Relaxed structures from a DFT study of Si on W's site in free-standing monolayer 2H-WS2

They can include metastable forms and reference structures, such as a clean host or a free molecule. Learned potentials proposed many of the starting structures, and made any amorphous part.

A slab (S72SiW35, charge -2), relaxed in r2SCAN+rVV10:
108
Lattice="19.0199 0 0 -9.5099 16.4717 0 0 0 19" pbc="T T F"
S 0 1.973 7.798
S -1.603 4.631 7.895
S 1.603 4.631 7.895
S 0 7.357 7.941
S 3.203 1.799 7.954
S 6.35 1.814 7.977
S 9.51 1.822 7.978
S 12.67 1.814 7.977
S 15.818 1.799 7.954
S 4.764 4.579 7.958
S 7.928 4.572 7.973
S 11.092 4.572 7.973
S 14.256 4.579 7.958
S -3.178 7.344 7.957
S 3.178 7.343 7.956
S 6.344 7.329 7.977
S 9.51 7.326 7.985
S 12.676 7.329 7.977
S -4.76 10.079 7.989
S -1.588 10.083 7.972
S 1.588 10.083 7.972
S 4.761 10.079 7.988
S 7.927 10.075 8.008
S 11.094 10.075 8.008
S -6.351 12.824 8.018
S -3.175 12.813 8
S 0 12.813 7.984
S 3.176 12.813 8
S 6.352 12.825 8.018
S 9.511 12.815 8.046
S -4.746 15.533 7.994
S -1.582 15.546 7.984
S 1.582 15.546 7.984
S 4.747 15.534 7.994
S -7.998 15.64 8.192
S 8 15.641 8.193
W 1.611 2.785 9.413
W 17.409 2.786 9.413
W 4.756 2.746 9.521
W 7.927 2.741 9.537
W 11.094 2.741 9.537
W 14.264 2.747 9.521
W -3.162 5.509 9.505
W 0 5.507 9.47
W 3.163 5.508 9.505
W 6.34 5.492 9.528
W 9.51 5.487 9.537
W 12.68 5.492 9.529
W -4.752 8.239 9.538
W -1.585 8.246 9.52
W 1.586 8.246 9.52
W 4.752 8.239 9.537
W 0 10.982 9.541
W 0 16.465 9.545
W 3.254 0.012 9.586
W 15.766 0.013 9.586
W 7.923 8.232 9.551
W 11.098 8.232 9.551
W -6.33 10.981 9.569
W -3.165 10.978 9.551
W 3.166 10.978 9.55
W 6.33 10.981 9.569
W 9.51 10.97 9.585
W -4.749 13.721 9.578
W -1.578 13.722 9.553
W 1.579 13.722 9.553
W 4.749 13.721 9.578
W 7.909 13.672 9.626
W 11.112 13.672 9.626
W -3.159 16.452 9.551
W 3.159 16.452 9.551
Si 9.511 16.055 9.801
S 0 1.637 10.759
S -1.563 4.562 11.033
S 1.564 4.561 11.032
S 6.337 1.834 11.095
S 9.51 1.83 11.101
S 12.683 1.834 11.095
S 3.142 1.883 11.066
S 15.879 1.884 11.066
S 4.743 4.582 11.076
S 7.92 4.573 11.094
S 11.1 4.573 11.095
S 14.278 4.583 11.076
S -3.158 7.316 11.086
S 0.001 7.31 11.066
S 3.159 7.316 11.085
S 6.331 7.311 11.1
S 9.51 7.31 11.107
S 12.689 7.311 11.1
S 7.914 10.045 11.129
S 11.106 10.045 11.129
S -4.741 10.052 11.116
S -1.578 10.056 11.102
S 1.579 10.056 11.101
S 4.742 10.052 11.115
S -3.153 12.8 11.122
S 0 12.802 11.114
S 3.154 12.799 11.122
S -1.574 15.553 11.114
S 1.574 15.553 11.114
S -6.309 12.781 11.164
S 6.31 12.782 11.163
S 9.51 12.769 11.179
S -7.847 15.534 11.202
S -4.709 15.549 11.152
S 4.709 15.549 11.152
S 7.849 15.535 11.201

A slab (S72SiW35, charge -2), relaxed in HSE06:
108
Lattice="18.9535 0 0 -9.4768 16.4142 0 0 0 19" pbc="T T F"
S 3.176 1.833 7.945
S 6.325 1.819 7.946
S 9.477 1.821 7.943
S 12.629 1.819 7.944
S 15.779 1.833 7.943
S -1.58 4.58 7.928
S 1.581 4.579 7.929
S 4.739 4.568 7.946
S 7.897 4.559 7.944
S 11.057 4.559 7.944
S 14.216 4.568 7.945
S -3.156 7.303 7.94
S 0 7.302 7.945
S 3.157 7.302 7.941
S 6.316 7.296 7.943
S 9.477 7.296 7.944
S 12.638 7.297 7.943
S -4.731 10.029 7.941
S -1.576 10.033 7.94
S 1.577 10.032 7.94
S 4.731 10.029 7.941
S 7.89 10.027 7.946
S 11.064 10.027 7.946
S 9.477 12.748 7.945
S -6.301 12.756 7.93
S -3.153 12.763 7.945
S 0 12.763 7.94
S 3.154 12.763 7.944
S 6.301 12.756 7.929
S -4.72 15.493 7.93
S -1.574 15.497 7.941
S 1.574 15.497 7.94
S 4.721 15.493 7.928
S 0.001 1.78 8.034
S -7.934 15.523 8.034
S 7.935 15.523 8.033
Si 0 0 9.5
W 3.227 0.018 9.501
W 15.727 0.018 9.499
W 4.747 2.74 9.501
W 7.901 2.734 9.5
W 11.053 2.734 9.5
W 14.207 2.74 9.499
W 1.63 2.785 9.5
W 17.325 2.785 9.5
W -3.15 5.487 9.5
W 0 5.477 9.5
W 3.15 5.487 9.5
W 6.319 5.475 9.501
W 9.477 5.471 9.5
W 12.636 5.475 9.5
W -4.734 8.21 9.5
W -1.579 8.214 9.5
W 1.58 8.214 9.5
W 4.735 8.209 9.5
W 7.895 8.205 9.5
W 11.06 8.205 9.5
W -6.3 10.943 9.501
W -3.153 10.939 9.5
W 0 10.943 9.5
W 3.153 10.939 9.5
W 6.301 10.943 9.5
W 9.477 10.934 9.501
W 7.88 13.611 9.5
W 11.075 13.611 9.501
W -4.733 13.676 9.501
W -1.573 13.675 9.5
W 1.574 13.675 9.5
W 4.734 13.676 9.499
W -3.15 16.399 9.501
W 0 16.409 9.5
W 3.151 16.399 9.499
S 0 1.781 10.967
S -7.934 15.524 10.967
S 7.935 15.524 10.966
S 3.176 1.833 11.057
S 6.325 1.819 11.055
S 9.477 1.821 11.057
S 12.629 1.819 11.054
S 15.779 1.833 11.055
S -1.58 4.58 11.071
S 1.581 4.579 11.071
S 4.738 4.568 11.055
S 7.898 4.559 11.057
S 11.057 4.559 11.056
S 14.216 4.568 11.054
S -3.156 7.302 11.059
S 0 7.302 11.055
S 3.157 7.303 11.06
S 6.316 7.297 11.058
S 9.477 7.295 11.057
S 12.639 7.296 11.057
S -4.73 10.029 11.06
S -1.576 10.032 11.06
S 1.577 10.033 11.06
S 4.731 10.029 11.06
S 7.89 10.027 11.055
S 11.064 10.027 11.055
S 9.477 12.748 11.056
S -6.3 12.756 11.072
S -3.153 12.763 11.056
S 0.001 12.763 11.06
S 3.154 12.763 11.055
S 6.301 12.756 11.071
S -4.72 15.493 11.072
S -1.573 15.497 11.06
S 1.575 15.497 11.059
S 4.721 15.493 11.07

A slab (S72SiW35, charge -2), relaxed in HSE06:
108
Lattice="18.9535 0 0 -9.4768 16.4142 0 0 0 19" pbc="T T F"
S 3.175 1.83 7.944
S 6.325 1.816 7.945
S 9.477 1.818 7.943
S 12.629 1.816 7.945
S 15.779 1.83 7.944
S -1.58 4.576 7.929
S 1.581 4.576 7.929
S 4.738 4.564 7.945
S 7.897 4.556 7.944
S 11.057 4.556 7.944
S 14.216 4.564 7.945
S -3.157 7.299 7.941
S 0 7.298 7.945
S 3.157 7.299 7.941
S 6.316 7.293 7.943
S 9.477 7.292 7.944
S 12.638 7.293 7.943
S -4.731 10.025 7.94
S -1.576 10.029 7.94
S 1.577 10.029 7.94
S 4.731 10.025 7.94
S 7.89 10.023 7.945
S 11.064 10.023 7.945
S 9.477 12.744 7.943
S -6.301 12.752 7.928
S -3.153 12.76 7.945
S 0 12.76 7.94
S 3.154 12.76 7.944
S 6.301 12.752 7.928
S -4.72 15.489 7.929
S -1.574 15.493 7.94
S 1.574 15.493 7.94
S 4.721 15.49 7.929
S 0 1.778 8.034
S -7.935 15.52 8.033
S 7.935 15.52 8.033
W 3.227 0.015 9.5
W 15.727 0.015 9.5
W 4.747 2.737 9.5
W 7.901 2.731 9.5
W 11.053 2.731 9.5
W 14.207 2.737 9.5
W 1.629 2.782 9.501
W 17.325 2.781 9.501
W -3.15 5.483 9.5
W 0 5.474 9.501
W 3.15 5.483 9.5
W 6.319 5.472 9.5
W 9.477 5.468 9.5
W 12.635 5.472 9.5
W -4.734 8.206 9.5
W -1.58 8.211 9.5
W 1.58 8.211 9.5
W 4.734 8.206 9.5
W 7.894 8.201 9.5
W 11.06 8.201 9.5
W -6.3 10.939 9.5
W -3.153 10.935 9.5
W 0 10.939 9.5
W 3.153 10.935 9.5
W 6.301 10.939 9.5
W 9.477 10.93 9.5
W 7.88 13.607 9.499
W 11.074 13.607 9.499
W -4.733 13.672 9.5
W -1.573 13.672 9.5
W 1.573 13.672 9.5
W 4.734 13.672 9.5
W -3.15 16.395 9.5
W 0 16.406 9.5
W 3.15 16.395 9.5
Si 9.477 16.41 9.5
S 0 1.777 10.967
S -7.935 15.52 10.966
S 7.935 15.52 10.966
S 3.176 1.829 11.056
S 6.325 1.816 11.055
S 9.477 1.817 11.057
S 12.629 1.816 11.055
S 15.778 1.829 11.056
S -1.58 4.576 11.072
S 1.581 4.576 11.072
S 4.739 4.564 11.055
S 7.897 4.556 11.056
S 11.057 4.556 11.056
S 14.215 4.564 11.055
S -3.157 7.299 11.06
S 0 7.298 11.056
S 3.157 7.299 11.06
S 6.316 7.293 11.057
S 9.477 7.292 11.056
S 12.638 7.293 11.057
S -4.731 10.026 11.06
S -1.576 10.029 11.06
S 1.577 10.029 11.06
S 4.731 10.026 11.059
S 7.89 10.023 11.055
S 11.064 10.023 11.055
S 9.477 12.744 11.055
S -6.301 12.752 11.071
S -3.153 12.76 11.055
S 0 12.76 11.06
S 3.154 12.76 11.055
S 6.301 12.752 11.071
S -4.72 15.489 11.071
S -1.574 15.493 11.06
S 1.574 15.493 11.06
S 4.721 15.489 11.071

A slab (S72SiW35, charge -2), relaxed in HSE06:
108
Lattice="18.9535 0 0 -9.4768 16.4142 0 0 0 19" pbc="T T F"
S 3.18 1.835 7.944
S 6.329 1.821 7.945
S 9.48 1.823 7.943
S 12.632 1.821 7.946
S 15.781 1.835 7.943
S -1.577 4.581 7.929
S 1.584 4.58 7.929
S 4.742 4.57 7.945
S 7.901 4.561 7.944
S 11.06 4.561 7.944
S 14.219 4.569 7.945
S -3.153 7.304 7.94
S 0.004 7.303 7.945
S 3.16 7.304 7.941
S 6.319 7.298 7.943
S 9.48 7.297 7.944
S 12.641 7.298 7.943
S -4.728 10.031 7.941
S -1.573 10.034 7.94
S 1.58 10.034 7.941
S 4.734 10.031 7.941
S 7.893 10.028 7.946
S 11.067 10.028 7.945
S 9.48 12.749 7.944
S -6.298 12.758 7.929
S -3.15 12.765 7.945
S 0.004 12.765 7.941
S 3.157 12.765 7.945
S 6.304 12.757 7.929
S -4.718 15.495 7.929
S -1.571 15.499 7.941
S 1.578 15.498 7.941
S 4.724 15.495 7.929
S 0.002 1.78 8.033
S -7.934 15.526 8.034
S 7.939 15.526 8.033
Si 0.003 0.001 9.5
W 3.229 0.021 9.5
W 15.731 0.019 9.499
W 4.751 2.742 9.5
W 7.905 2.736 9.5
W 11.056 2.736 9.501
W 14.211 2.742 9.5
W 1.633 2.785 9.499
W 17.328 2.787 9.499
W -3.146 5.488 9.5
W 0.003 5.478 9.5
W 3.154 5.488 9.5
W 6.322 5.477 9.5
W 9.48 5.473 9.501
W 12.639 5.477 9.501
W -4.731 8.211 9.5
W -1.576 8.216 9.5
W 1.583 8.216 9.5
W 4.738 8.211 9.501
W 7.898 8.206 9.501
W 11.063 8.206 9.501
W -6.297 10.945 9.5
W -3.15 10.941 9.5
W 0.003 10.944 9.5
W 3.157 10.941 9.501
W 6.304 10.945 9.501
W 9.48 10.935 9.5
W 7.883 13.613 9.499
W 11.077 13.613 9.5
W -4.73 13.677 9.5
W -1.57 13.677 9.5
W 1.577 13.677 9.501
W 4.737 13.677 9.5
W -3.147 16.401 9.5
W 0.003 16.411 9.501
W 3.154 16.401 9.501
S 0.003 1.781 10.966
S -7.933 15.526 10.967
S 7.939 15.527 10.965
S 3.18 1.836 11.057
S 6.329 1.821 11.055
S 9.48 1.823 11.058
S 12.632 1.821 11.056
S 15.782 1.834 11.055
S -1.577 4.581 11.071
S 1.584 4.579 11.07
S 4.742 4.57 11.055
S 7.901 4.561 11.057
S 11.06 4.561 11.057
S 14.219 4.569 11.055
S -3.153 7.304 11.06
S 0.004 7.303 11.055
S 3.16 7.304 11.06
S 6.319 7.298 11.058
S 9.48 7.297 11.057
S 12.642 7.298 11.058
S -4.727 10.031 11.06
S -1.573 10.034 11.06
S 1.58 10.034 11.06
S 4.734 10.031 11.06
S 7.894 10.028 11.056
S 11.067 10.029 11.055
S 9.48 12.749 11.056
S -6.297 12.758 11.071
S -3.15 12.765 11.055
S 0.003 12.765 11.06
S 3.157 12.765 11.056
S 6.305 12.758 11.071
S -4.719 15.496 11.071
S -1.571 15.499 11.06
S 1.577 15.498 11.06
S 4.725 15.495 11.071

A slab (S72SiW35, charge +1, net moment 1 μB), relaxed in rev-vdW-DF2:
108
Lattice="19.0394 0 0 -9.5197 16.4886 0 0 0 19" pbc="T T F"
S -0.024 1.968 7.74
S -7.86 15.501 7.733
S 3.243 1.873 7.789
S 1.613 4.637 7.837
S -4.718 15.572 7.839
S 6.388 1.84 7.877
S 9.542 1.833 7.918
S -1.604 4.645 7.861
S 4.789 4.613 7.876
S 7.954 4.589 7.907
S 11.117 4.575 7.932
S 14.275 4.557 7.935
S -3.182 7.335 7.913
S 6.358 7.342 7.916
S 9.523 7.33 7.928
S 12.692 7.322 7.921
S 0.003 7.357 7.892
S 3.187 7.355 7.895
S -4.76 10.066 7.908
S -1.583 10.083 7.904
S 1.594 10.091 7.918
S 4.762 10.089 7.939
S 7.923 10.079 7.947
S 11.093 10.068 7.923
S -6.319 12.784 7.857
S -3.157 12.819 7.892
S 0.012 12.827 7.918
S -1.565 15.574 7.896
S 1.602 15.57 7.945
S 12.707 1.822 7.955
S 15.872 1.756 8.006
S 3.185 12.831 7.962
S 6.336 12.842 7.997
S 9.45 12.823 7.963
S 4.789 15.554 8.006
S 8.062 15.637 8.247
Si 0.425 0.261 9.083
W 3.205 0.047 9.361
W -1.597 2.848 9.439
W 1.652 2.777 9.361
W 4.782 2.762 9.428
W 0.011 5.505 9.444
W -7.899 13.681 9.423
W -4.763 13.748 9.44
W 6.351 0.002 9.451
W 9.515 0.003 9.496
W 12.683 0 9.543
W 11.111 2.745 9.513
W 14.287 2.739 9.537
W 7.945 2.754 9.479
W -3.171 5.5 9.487
W 3.183 5.51 9.451
W 6.359 5.501 9.478
W 9.526 5.496 9.5
W 12.7 5.499 9.506
W 1.593 8.248 9.478
W 4.762 8.242 9.495
W 7.935 8.241 9.509
W 11.113 8.24 9.501
W 14.277 8.245 9.492
W -1.586 8.253 9.479
W -6.345 10.992 9.479
W -3.173 10.993 9.478
W -0.004 10.993 9.492
W 3.166 10.985 9.518
W 6.335 10.978 9.54
W 9.519 10.983 9.518
W -1.588 13.746 9.478
W 1.575 13.736 9.519
W 4.742 13.729 9.58
W 7.877 13.679 9.642
W 6.278 16.421 9.688
S -0.029 1.736 10.817
S -8.11 15.616 10.804
S 3.176 1.835 10.975
S 6.339 1.834 11.029
S 1.597 4.549 11.001
S 4.759 4.574 11.029
S 0.007 7.322 11.042
S -6.332 12.844 11.037
S -3.189 12.839 11.039
S -4.805 15.598 10.997
S 9.507 1.834 11.074
S 12.684 1.841 11.109
S 15.916 1.867 11.114
S -1.556 4.615 11.051
S 7.931 4.577 11.064
S 11.108 4.584 11.081
S 14.29 4.593 11.086
S -3.167 7.335 11.062
S 3.169 7.313 11.055
S 6.345 7.314 11.072
S 9.526 7.323 11.08
S 12.7 7.332 11.08
S 4.741 10.046 11.096
S -4.758 10.085 11.06
S -1.594 10.078 11.062
S 1.57 10.061 11.074
S 7.939 10.056 11.1
S 11.124 10.072 11.076
S -0.027 12.821 11.074
S 3.13 12.798 11.116
S 9.568 12.817 11.096
S -1.611 15.578 11.054
S 1.55 15.57 11.094
S 6.288 12.751 11.178
S 4.65 15.54 11.19
S 7.767 15.471 11.267

A slab (S72SiW35, net moment 2 μB), relaxed in rev-vdW-DF2:
108
Lattice="19.0394 0 0 -9.5197 16.4886 0 0 0 19" pbc="T T F"
S -0.02 1.937 7.754
S 3.233 1.867 7.797
S 1.606 4.626 7.833
S -7.853 15.505 7.756
S -4.71 15.567 7.834
S 6.383 1.839 7.87
S 9.538 1.833 7.907
S 12.696 1.821 7.936
S -1.606 4.629 7.853
S 4.784 4.609 7.869
S 7.95 4.59 7.897
S 11.113 4.579 7.917
S 14.273 4.568 7.917
S -3.181 7.335 7.899
S 0.002 7.349 7.884
S 3.183 7.349 7.886
S 6.356 7.344 7.906
S 9.521 7.335 7.917
S 12.69 7.327 7.91
S -4.758 10.067 7.899
S -1.582 10.079 7.895
S 1.592 10.088 7.906
S 4.761 10.089 7.926
S 7.925 10.086 7.935
S 11.092 10.078 7.917
S -6.313 12.784 7.853
S -3.154 12.817 7.884
S 0.012 12.824 7.907
S 3.182 12.83 7.945
S -1.563 15.571 7.888
S 1.598 15.568 7.927
S 15.845 1.772 7.964
S 9.457 12.837 7.964
S 6.343 12.852 7.984
S 4.781 15.557 7.984
S 8.072 15.654 8.237
Si 0.418 0.243 9.132
W 3.227 0.035 9.369
W 6.356 -0.001 9.444
W -1.619 2.821 9.426
W 1.642 2.776 9.368
W 4.78 2.76 9.424
W 0.006 5.498 9.436
W 3.177 5.505 9.443
W -7.886 13.677 9.426
W -4.754 13.746 9.437
W 9.517 0.001 9.484
W 11.108 2.748 9.497
W 14.275 2.746 9.512
W 7.943 2.753 9.468
W -3.169 5.504 9.473
W 6.356 5.503 9.467
W 9.524 5.499 9.486
W 12.696 5.5 9.491
W -4.76 8.245 9.481
W -1.587 8.248 9.469
W 1.59 8.246 9.468
W 4.759 8.242 9.483
W 7.933 8.246 9.496
W 11.111 8.245 9.49
W -6.338 10.993 9.473
W -3.17 10.991 9.469
W -0.003 10.991 9.48
W 3.165 10.986 9.503
W 6.334 10.983 9.523
W 9.515 10.99 9.511
W -1.584 13.743 9.469
W 1.577 13.737 9.504
W 3.159 16.483 9.524
W 4.739 13.729 9.56
W 7.876 13.702 9.637
W 6.284 16.459 9.637
S -0.032 1.712 10.822
S -8.054 15.607 10.821
S 3.178 1.836 10.974
S 6.34 1.834 11.02
S 1.59 4.549 10.999
S -1.563 4.597 11.036
S 4.758 4.575 11.02
S 0.005 7.316 11.031
S 3.167 7.312 11.043
S -6.32 12.837 11.036
S -3.181 12.834 11.031
S -4.785 15.591 11
S -1.604 15.576 11.044
S 9.509 1.834 11.059
S 12.681 1.841 11.088
S 15.891 1.875 11.089
S 7.93 4.579 11.051
S 11.107 4.586 11.067
S 14.287 4.595 11.067
S -3.166 7.332 11.051
S 6.342 7.318 11.058
S 9.524 7.327 11.066
S 12.699 7.332 11.065
S -4.754 10.081 11.051
S -1.591 10.074 11.051
S 1.571 10.061 11.061
S 4.741 10.051 11.08
S 7.934 10.063 11.087
S 11.123 10.076 11.066
S -0.021 12.819 11.061
S 3.132 12.801 11.099
S 9.569 12.825 11.088
S 1.555 15.57 11.081
S 6.284 12.759 11.158
S 7.778 15.483 11.246
S 4.672 15.552 11.158

A slab (S72SiW35, charge -1, net moment 1 μB), relaxed in rev-vdW-DF2:
108
Lattice="19.0394 0 0 -9.5197 16.4886 0 0 0 19" pbc="T T F"
S -0.02 1.906 7.778
S 3.22 1.86 7.814
S 1.598 4.616 7.838
S -7.839 15.503 7.779
S -4.7 15.559 7.835
S 6.378 1.836 7.871
S 9.533 1.831 7.904
S 12.685 1.819 7.929
S 15.817 1.789 7.928
S -1.608 4.612 7.856
S 4.777 4.604 7.873
S 7.945 4.59 7.896
S 11.108 4.582 7.911
S 14.271 4.578 7.911
S -3.179 7.335 7.894
S 0 7.341 7.885
S 3.179 7.344 7.889
S 6.353 7.345 7.905
S 9.519 7.339 7.915
S 12.689 7.332 7.907
S -4.755 10.066 7.898
S -1.58 10.076 7.893
S 1.592 10.084 7.904
S 4.761 10.091 7.924
S 7.926 10.092 7.933
S 11.092 10.086 7.918
S -6.305 12.783 7.855
S -3.149 12.813 7.884
S 0.015 12.821 7.905
S 3.182 12.83 7.94
S -1.56 15.567 7.886
S 1.597 15.565 7.92
S 6.349 12.86 7.98
S 9.461 12.85 7.968
S 4.776 15.563 7.976
S 8.076 15.675 8.236
Si 0.407 0.214 9.172
W 3.248 0.019 9.38
W 1.628 2.776 9.382
W 4.777 2.756 9.427
W 17.388 2.788 9.424
W 0.002 5.492 9.438
W 3.17 5.5 9.446
W -7.874 13.669 9.433
W -4.744 13.741 9.44
W -3.157 16.483 9.445
W 7.939 2.752 9.465
W 11.102 2.751 9.49
W 14.267 2.751 9.498
W -3.166 5.509 9.468
W 6.351 5.503 9.466
W 9.521 5.501 9.482
W 12.691 5.504 9.484
W -4.757 8.244 9.478
W -1.587 8.246 9.467
W 1.587 8.244 9.467
W 4.756 8.243 9.481
W 7.931 8.25 9.493
W 11.109 8.25 9.487
W -6.331 10.992 9.474
W -3.166 10.988 9.468
W -0.001 10.988 9.478
W 3.163 10.988 9.5
W 6.334 10.989 9.518
W 9.514 10.998 9.512
W -1.579 13.739 9.467
W 1.578 13.737 9.499
W 0.001 16.486 9.48
W 3.155 16.478 9.516
W 15.811 0.019 9.601
W 4.739 13.732 9.551
W 7.877 13.726 9.637
S -0.041 1.68 10.821
S -8 15.597 10.839
S 3.176 1.832 10.977
S 6.341 1.831 11.02
S 1.581 4.549 11.007
S -1.571 4.58 11.028
S 4.755 4.573 11.02
S 7.928 4.58 11.046
S -3.166 7.33 11.049
S 0.001 7.312 11.029
S 3.165 7.311 11.041
S -4.749 10.077 11.05
S -1.588 10.071 11.049
S -6.309 12.83 11.042
S -3.172 12.829 11.032
S -4.765 15.582 11.009
S -1.596 15.572 11.042
S 9.509 1.834 11.054
S 12.677 1.841 11.076
S 15.865 1.887 11.082
S 11.104 4.587 11.06
S 14.283 4.599 11.055
S 6.341 7.321 11.055
S 9.522 7.33 11.061
S 12.698 7.334 11.059
S 1.573 10.06 11.059
S 4.742 10.055 11.075
S 7.932 10.069 11.084
S 11.122 10.08 11.064
S -0.016 12.816 11.059
S 3.136 12.805 11.094
S 6.284 12.769 11.148
S 9.57 12.833 11.088
S 1.559 15.569 11.077
S 4.695 15.566 11.138
S 7.8 15.501 11.222

A slab (S72SiW35, charge -2), relaxed in rev-vdW-DF2:
108
Lattice="19.0394 0 0 -9.5197 16.4886 0 0 0 19" pbc="T T F"
S 3.186 1.839 7.929
S 6.352 1.827 7.929
S 9.52 1.829 7.926
S 12.688 1.827 7.928
S 15.856 1.839 7.928
S -1.586 4.605 7.909
S 1.587 4.604 7.91
S 4.759 4.587 7.929
S 7.932 4.58 7.928
S 11.107 4.58 7.927
S 14.282 4.587 7.928
S -3.17 7.337 7.923
S 0 7.338 7.927
S 3.171 7.336 7.923
S 6.344 7.33 7.926
S 9.52 7.329 7.928
S 12.696 7.33 7.926
S -4.752 10.075 7.923
S -1.583 10.079 7.923
S 1.583 10.078 7.922
S 4.752 10.074 7.923
S 7.927 10.074 7.928
S 11.114 10.074 7.929
S -6.324 12.813 7.91
S -3.165 12.82 7.928
S 0 12.821 7.922
S 3.165 12.82 7.927
S 6.325 12.812 7.909
S 9.52 12.811 7.929
S -4.739 15.56 7.91
S -1.581 15.567 7.923
S 1.581 15.567 7.923
S 4.738 15.56 7.908
S 0 1.8 8.016
S -7.96 15.588 8.016
S 7.961 15.588 8.015
Si 0.001 0 9.5
W 3.246 0.011 9.501
W 15.794 0.01 9.499
W 7.936 2.746 9.501
W 11.104 2.746 9.5
W 1.633 2.805 9.501
W 4.766 2.751 9.501
W 14.275 2.751 9.499
W 17.408 2.807 9.5
W -3.162 5.513 9.5
W 0 5.506 9.5
W 3.163 5.512 9.501
W 6.346 5.5 9.501
W 9.52 5.496 9.5
W 12.694 5.5 9.5
W -4.754 8.247 9.5
W 4.755 8.247 9.5
W 7.93 8.243 9.5
W 11.11 8.243 9.5
W -1.586 8.253 9.5
W 1.587 8.253 9.5
W -6.327 10.994 9.501
W -3.166 10.988 9.501
W 0 10.993 9.5
W 3.166 10.988 9.5
W 6.328 10.994 9.5
W 9.52 10.987 9.5
W -4.751 13.736 9.501
W -1.579 13.737 9.5
W 1.58 13.737 9.5
W 4.752 13.736 9.499
W 7.906 13.672 9.5
W 11.134 13.672 9.501
W -3.165 16.472 9.501
W 0 16.483 9.5
W 3.165 16.471 9.499
S 0 1.801 10.985
S -7.961 15.589 10.986
S 7.961 15.589 10.983
S 3.186 1.839 11.073
S 6.352 1.827 11.073
S 9.52 1.829 11.074
S 12.688 1.827 11.071
S 15.855 1.838 11.071
S -1.586 4.605 11.091
S 1.587 4.605 11.091
S 4.759 4.587 11.073
S 7.933 4.58 11.073
S 11.108 4.58 11.073
S 14.282 4.587 11.072
S -3.17 7.336 11.077
S 0 7.338 11.073
S 3.171 7.336 11.078
S 6.344 7.33 11.075
S 9.52 7.329 11.073
S 12.696 7.33 11.074
S -4.751 10.074 11.078
S -1.583 10.078 11.078
S 1.584 10.079 11.078
S 4.752 10.075 11.077
S 7.926 10.075 11.072
S 11.113 10.074 11.072
S -6.325 12.812 11.092
S -3.165 12.82 11.074
S 0 12.821 11.078
S 3.166 12.82 11.073
S 6.325 12.813 11.09
S 9.52 12.811 11.072
S -4.739 15.56 11.092
S -1.581 15.567 11.078
S 1.581 15.567 11.077
S 4.739 15.56 11.09
